Relaxed surfaces of CsK2In2AlSe6 (I4cm)

Miller indices refer to the conventional cell with roughly a = 8.2 Å, c = 20.4 Å. A slab's termination, or an adsorbate's site, needn't be the most stable one. Unless it was free, the lattice is the bulk crystal's, which may come from another functional.

A (110) slab (4 Al, 4 Cs, 8 In, 8 K and 24 Se atoms), relaxed in r2SCAN+rVV10:
48
Lattice="11.6262 0 0 -5.8131 10.2218 0 0 0 28.0062" pbc="T T F"
Cs 0.052 1.925 8.186
K 5.794 5.195 8.604
K -0.016 8.343 8.666
Se -2.829 10.204 9.123
Se 8.679 3.677 9.187
Se 2.858 6.631 9.168
Se 10.663 0.055 10.97
In 8.674 1.795 11.034
In 2.987 8.473 11.047
Se 0.996 10.19 11.039
In 2.964 1.736 11.096
Se 1.056 3.546 11.077
Se 4.761 3.61 11.125
Al 2.868 5.131 11.092
Al -2.911 5.151 11.12
In -2.958 8.493 11.105
Se -1.055 6.694 11.161
Se 6.823 6.686 11.198
Se 8.713 3.581 12.944
Se 2.908 6.7 12.95
Se -2.9 10.197 13.056
Cs 0.002 1.749 13.986
Cs 5.815 1.749 14.02
K -0.011 5.146 13.983
K 5.802 5.146 14.023
K 0.012 8.483 13.962
K 5.825 8.483 14.044
Se 2.913 10.197 14.95
Se 2.9 3.581 15.063
Se -2.905 6.7 15.056
Se 1.01 6.686 16.808
Se 4.758 6.694 16.845
In 8.777 1.736 16.91
Se 6.87 3.546 16.929
Se -1.052 3.61 16.881
Al 8.681 5.131 16.914
Al 2.902 5.151 16.886
In 2.855 8.493 16.902
Se 4.85 0.055 17.036
In 2.861 1.795 16.972
In -2.826 8.473 16.959
Se -4.817 10.19 16.967
Se 2.865 3.677 18.819
Se -2.955 6.631 18.838
Se 2.984 10.204 18.884
K 5.797 8.343 19.341
K -0.019 5.195 19.402
Cs 5.865 1.925 19.82

A (213) slab (8 Al, 8 Cs, 16 In, 16 K and 48 Se atoms), relaxed in r2SCAN+rVV10 with the first 48 atoms held:
96
Lattice="11.7592 0 0 2.8737 18.1566 0 0 0 27.7628" pbc="T T F"
K 7.382 4.415 11.436
In 8.799 13.496 11.426
Al 3.04 1.38 11.467
In 11.853 7.43 11.475
K 4.494 10.456 11.477
Cs 13.304 16.506 11.484
Se 10.3 11.388 11.703
Se 7.247 17.506 11.669
Se 1.7 5.387 11.835
Se 8.389 1.157 12.237
Se 5.31 7.211 12.232
Se 6.311 13.284 12.159
Se 0.78 1.142 12.29
Se 9.337 7.204 12.253
Se 2.621 13.209 12.416
Se 4.374 2.988 12.723
Se 10.3 15.13 12.787
Se 1.7 8.964 12.871
In 5.926 0.923 13.043
Cs 10.431 3.933 13.102
Al 3.04 6.963 13.085
K 7.382 9.999 13.054
In 11.853 13.013 13.093
K 4.494 16.039 13.095
In 8.979 0.44 14.711
K 1.621 3.466 14.712
In 5.926 6.507 14.661
Cs 10.431 9.516 14.719
Al 3.04 12.547 14.703
K 7.382 15.582 14.672
Se 7.426 4.399 14.939
Se 4.374 10.517 14.904
Se 13.459 16.554 15.071
Se 3.437 6.294 15.395
Se 2.436 0.221 15.468
Se 6.463 0.215 15.489
Se 8.389 12.324 15.473
Se 12.539 12.308 15.526
Se 11.506 6.22 15.652
Se 7.426 8.14 16.023
Se 4.374 14.155 15.958
Se 10.586 1.974 16.107
K 4.508 3.009 16.289
In 8.979 6.023 16.329
K 1.621 9.049 16.33
In 5.926 12.09 16.279
Cs 10.431 15.099 16.337
Al 3.04 18.13 16.321
Cs 1.272 5.372 7.749
K 6.979 17.569 8.264
Se 10.451 0.177 8.432
K 9.782 11.532 8.351
Se 7.214 6.158 8.552
Se 4.658 12.347 8.599
Se 3.585 7.957 8.794
Se 12.214 14.133 8.755
In 2.902 14.19 8.811
Se 6.304 1.912 8.93
In 8.74 2.021 8.869
Al 5.818 8 8.964
Se 11.244 8.134 8.981
Se 8.176 14.299 9.004
Se 2.65 2.117 9.173
Se 10.342 3.911 9.559
Se 7.204 9.819 9.58
Cs 13.316 10.789 9.658
Se 4.569 15.944 9.678
In 11.925 1.809 9.837
In 8.835 7.761 9.785
K 10.213 16.856 9.84
K 4.373 4.802 9.906
Al 5.938 13.95 9.852
Al 11.92 5.619 17.935
K 4.62 8.727 17.87
K 13.39 14.699 17.949
In 5.872 17.707 17.912
In 8.945 11.677 17.959
Cs 7.544 2.661 18.124
Se 1.568 3.621 18.067
Se 10.605 9.644 18.244
Se 7.392 15.587 18.171
Se 3.405 17.359 18.604
Se 6.494 11.322 18.746
Se 9.701 5.295 18.778
In 3.196 5.441 18.844
Al 12.004 11.447 18.847
Se 5.62 5.595 18.854
Se 2.498 11.501 18.89
In 9.006 17.423 19.016
Se 1.454 7.259 19.144
Se 11.448 17.461 19.093
Se 4.459 1.197 19.276
Se 10.546 13.22 19.331
K 4.813 13.995 19.41
K 10.907 1.951 19.473
Cs 7.95 8.087 20.026

A (100) slab (6 Al, 6 Cs, 12 In, 12 K and 36 Se atoms), relaxed in r2SCAN+rVV10:
72
Lattice="8.221 0 0 0 20.4437 0 0 0 27.3551" pbc="T T F"
Se 5.389 10.164 8.147
Se 2.832 20.386 8.147
Se 5.375 3.693 8.242
Se 2.846 13.914 8.242
Se 2.536 6.646 8.342
Se 5.685 16.868 8.342
Cs 0.011 1.769 9.188
Cs 8.21 11.991 9.188
In 4.129 1.774 9.494
In 3.966 8.474 9.498
In 4.092 11.995 9.494
In 4.255 18.696 9.498
Al 3.988 5.149 9.564
Al 4.233 15.371 9.564
K 8.114 5.157 9.809
K 8.121 8.475 9.833
K 0.107 15.379 9.809
K 0.1 18.697 9.833
Se 5.597 0.037 10.873
Se 2.713 3.533 10.855
Se 5.349 6.717 10.876
Se 2.623 10.259 10.873
Se 5.508 13.754 10.855
Se 2.872 16.939 10.876
Se 1.368 0.004 12.282
Se 6.853 10.226 12.282
Se 6.898 3.59 12.359
Se 1.354 6.687 12.38
Se 1.323 13.812 12.359
Se 6.867 16.909 12.38
In 0 1.765 13.678
Cs 4.11 1.757 13.678
Al 0 5.133 13.678
K 4.11 5.148 13.678
In 0 8.497 13.678
K 4.11 8.497 13.678
In 0 11.987 13.678
Cs 4.11 11.979 13.678
Al 0 15.355 13.678
K 4.11 15.37 13.678
In 0 18.719 13.678
K 4.11 18.719 13.678
Se 1.323 3.59 14.996
Se 6.867 6.687 14.975
Se 6.898 13.812 14.996
Se 1.354 16.909 14.975
Se 6.853 0.004 15.074
Se 1.368 10.226 15.074
Se 2.623 0.037 16.482
Se 5.508 3.533 16.5
Se 2.872 6.717 16.48
Se 5.597 10.259 16.482
Se 2.713 13.754 16.5
Se 5.349 16.939 16.48
K 0.107 5.157 17.546
K 0.1 8.475 17.522
K 8.114 15.379 17.546
K 8.121 18.697 17.522
Al 4.233 5.149 17.792
Al 3.988 15.371 17.792
In 4.092 1.774 17.861
In 4.255 8.474 17.857
In 4.129 11.995 17.861
In 3.966 18.696 17.857
Cs 8.21 1.769 18.167
Cs 0.011 11.991 18.167
Se 5.685 6.646 19.014
Se 2.536 16.868 19.014
Se 2.846 3.693 19.113
Se 5.375 13.914 19.113
Se 2.832 10.164 19.208
Se 5.389 20.386 19.208

A (102) slab (8 Al, 8 Cs, 16 In, 16 K and 48 Se atoms), relaxed in r2SCAN+rVV10 with the first 32 atoms held:
96
Lattice="8.221 0 0 0 26.2351 0 0 0 28.1655" pbc="T T F"
Se 2.733 7.082 12.507
Se 5.488 20.2 12.507
In 4.11 9.337 12.554
Cs 0 9.351 12.565
Cs 0 22.468 12.565
In 4.11 22.455 12.554
Se 2.794 11.603 12.686
Se 5.427 24.72 12.686
Se 6.882 1.793 13.48
Se 1.339 14.911 13.48
In 0 4.024 13.556
K 4.11 4.041 13.569
Se 6.844 6.232 13.564
In 0 17.142 13.556
K 4.11 17.159 13.569
Se 1.377 19.35 13.564
Se 2.771 0.896 14.596
Se 5.45 14.013 14.596
Se 5.427 9.952 14.738
K 0 11.994 14.691
Al 4.11 11.979 14.678
Se 2.794 23.07 14.738
K 0 25.112 14.691
Al 4.11 25.096 14.678
Se 1.377 4.506 15.71
Se 6.844 17.624 15.71
In 0 6.761 15.757
Cs 4.11 6.774 15.768
In 0 19.879 15.757
Cs 4.11 19.892 15.768
Se 1.317 9.027 15.889
Se 6.904 22.144 15.889
Se 3.034 1.934 8.094
K 0.154 3.392 8.097
Se 5.187 15.051 8.094
K 8.067 16.51 8.097
Se 2.563 5.976 8.271
Se 5.657 19.094 8.271
Cs 4.24 11.608 8.492
Cs 3.981 24.725 8.492
Al 3.622 3.956 8.844
Al 4.599 17.074 8.844
Se 1.219 9.676 9.065
Se 7.002 22.794 9.065
Se 6.785 1.066 9.569
Se 1.436 14.183 9.569
In 0.484 11.838 9.875
In 7.737 24.955 9.875
Se 5.431 4.482 10.273
K 8.213 6.623 10.346
In 4.035 6.741 10.292
Se 2.79 17.599 10.273
K 0.008 19.74 10.346
In 4.186 19.858 10.292
Se 5.49 8.859 10.371
Se 2.731 21.976 10.371
K 4.055 1.266 11.369
Se 1.337 3.474 11.37
K 4.166 14.384 11.369
Se 6.884 16.591 11.37
Al 8.218 1.456 11.492
Al 0.003 14.573 11.492
Se 6.897 12.545 11.56
Se 1.324 25.662 11.56
Se 5.479 3.633 16.743
Se 2.781 12.311 16.703
Se 2.742 16.75 16.743
Se 5.44 25.428 16.703
In 4.104 1.413 16.755
K 8.14 1.679 16.83
In 4.117 14.531 16.755
K 0.081 14.797 16.83
Se 6.864 11.364 17.831
Se 1.357 24.481 17.831
Se 6.884 7.347 17.929
Al 0.021 9.313 17.901
K 4.095 9.358 17.935
Se 1.336 20.465 17.929
Al 8.2 22.43 17.901
K 4.126 22.475 17.935
In 3.622 4.222 18.449
In 4.599 17.34 18.449
Se 2.553 1.918 18.812
Se 5.668 15.036 18.812
Se 2.931 6.383 19.288
Se 5.29 19.501 19.288
In 0.557 12.093 19.373
In 7.664 25.211 19.373
Cs 8.054 4.552 19.767
Se 1.424 9.745 19.835
Cs 0.167 17.67 19.767
Se 6.796 22.862 19.835
K 4.128 12.524 20.03
K 4.093 25.641 20.03
Se 6.819 1.149 20.051
Se 1.402 14.266 20.051
